Relaxed crystal structures

BaSrH2Cl2 (P4/nmm), relaxed in HSE06:
{"group": "P4/nmm", "origin": 2, "cell": {"a": 4.268, "c": 14.23}, "sites": [["Ba", "2c", 0.25, 0.25, 0.11], ["Sr", "2c", 0.25, 0.25, 0.5943], ["H", "2a", 0.75, 0.25, 0], ["H", "2b", 0.75, 0.25, 0.5], ["Cl", "2c", 0.25, 0.25, 0.3365], ["Cl", "2c", 0.25, 0.25, 0.8137]]}

SrHCl (P4/nmm), relaxed in HSE06:
{"group": "P4/nmm", "origin": 2, "cell": {"a": 4.111, "c": 6.986}, "sites": [["Sr", "2c", 0.25, 0.25, 0.2013], ["H", "2a", 0.75, 0.25, 0], ["Cl", "2c", 0.25, 0.25, 0.6497]]}

CaHCl (P4/nmm), relaxed in HSE06:
{"group": "P4/nmm", "origin": 2, "cell": {"a": 3.817, "c": 6.953}, "sites": [["Ca", "2c", 0.25, 0.25, 0.1897], ["H", "2a", 0.75, 0.25, 0], ["Cl", "2c", 0.25, 0.25, 0.6549]]}

Cs2CaH2Cl2 (I4/mmm), relaxed in HSE06:
{"group": "I4/mmm", "cell": {"a": 4.835, "c": 17.432}, "sites": [["Ca", "2a", 0, 0, 0], ["H", "4c", 0, 0.5, 0], ["Cl", "4e", 0, 0, 0.1569], ["Cs", "4e", 0, 0, 0.3633]]}

LaHCl2 (P63/mmc), relaxed in HSE06:
{"group": "P6_3/mmc", "cell": {"a": 4.049, "c": 14.424}, "sites": [["La", "2c", "1/3", "2/3", 0.25], ["H", "2b", 0, 0, 0.25], ["Cl", "4f", "1/3", "2/3", 0.6276]]}

LuHCl2 (P63/mmc), relaxed in HSE06:
{"group": "P6_3/mmc", "cell": {"a": 3.656, "c": 14.718}, "sites": [["Lu", "2c", "1/3", "2/3", 0.25], ["H", "2b", 0, 0, 0.25], ["Cl", "4f", "1/3", "2/3", 0.632]]}

AcHCl2 (P63/mmc), relaxed in HSE06:
{"group": "P6_3/mmc", "cell": {"a": 4.239, "c": 14.124}, "sites": [["Ac", "2c", "1/3", "2/3", 0.25], ["H", "2b", 0, 0, 0.25], ["Cl", "4f", "1/3", "2/3", 0.6234]]}

LaAcH2Cl4 (Pm), relaxed in HSE06:
{"group": "Pm", "cell": {"a": 7.181, "b": 4.141, "c": 7.615, "beta": 108.43}, "sites": [["Ac", "1a", 0, 0, 0], ["La", "1b", 0.4999, 0.5, -0.0002], ["H", "1a", 0.6589, 0, -0.0002], ["H", "1b", 0.175, 0.5, -0.0001], ["Cl", "1a", 0.4221, 0, 0.2442], ["Cl", "1a", 0.258, 0, 0.755], ["Cl", "1b", 0.9086, 0.5, 0.2476], ["Cl", "1b", 0.7429, 0.5, 0.7524]]}

AcHCl2 (P63/mmc), relaxed in HSE06:
{"group": "P6_3/mmc", "cell": {"a": 4.235, "c": 14.574}, "sites": [["Ac", "2b", 0, 0, 0.25], ["H", "2d", "1/3", "2/3", 0.75], ["Cl", "4f", "1/3", "2/3", 0.1271]]}

BaHCl (P4/nmm), relaxed in HSE06:
{"group": "P4/nmm", "origin": 2, "cell": {"a": 4.404, "c": 7.24}, "sites": [["Ba", "2c", 0.25, 0.25, 0.207], ["H", "2a", 0.75, 0.25, 0], ["Cl", "2c", 0.25, 0.25, 0.6543]]}
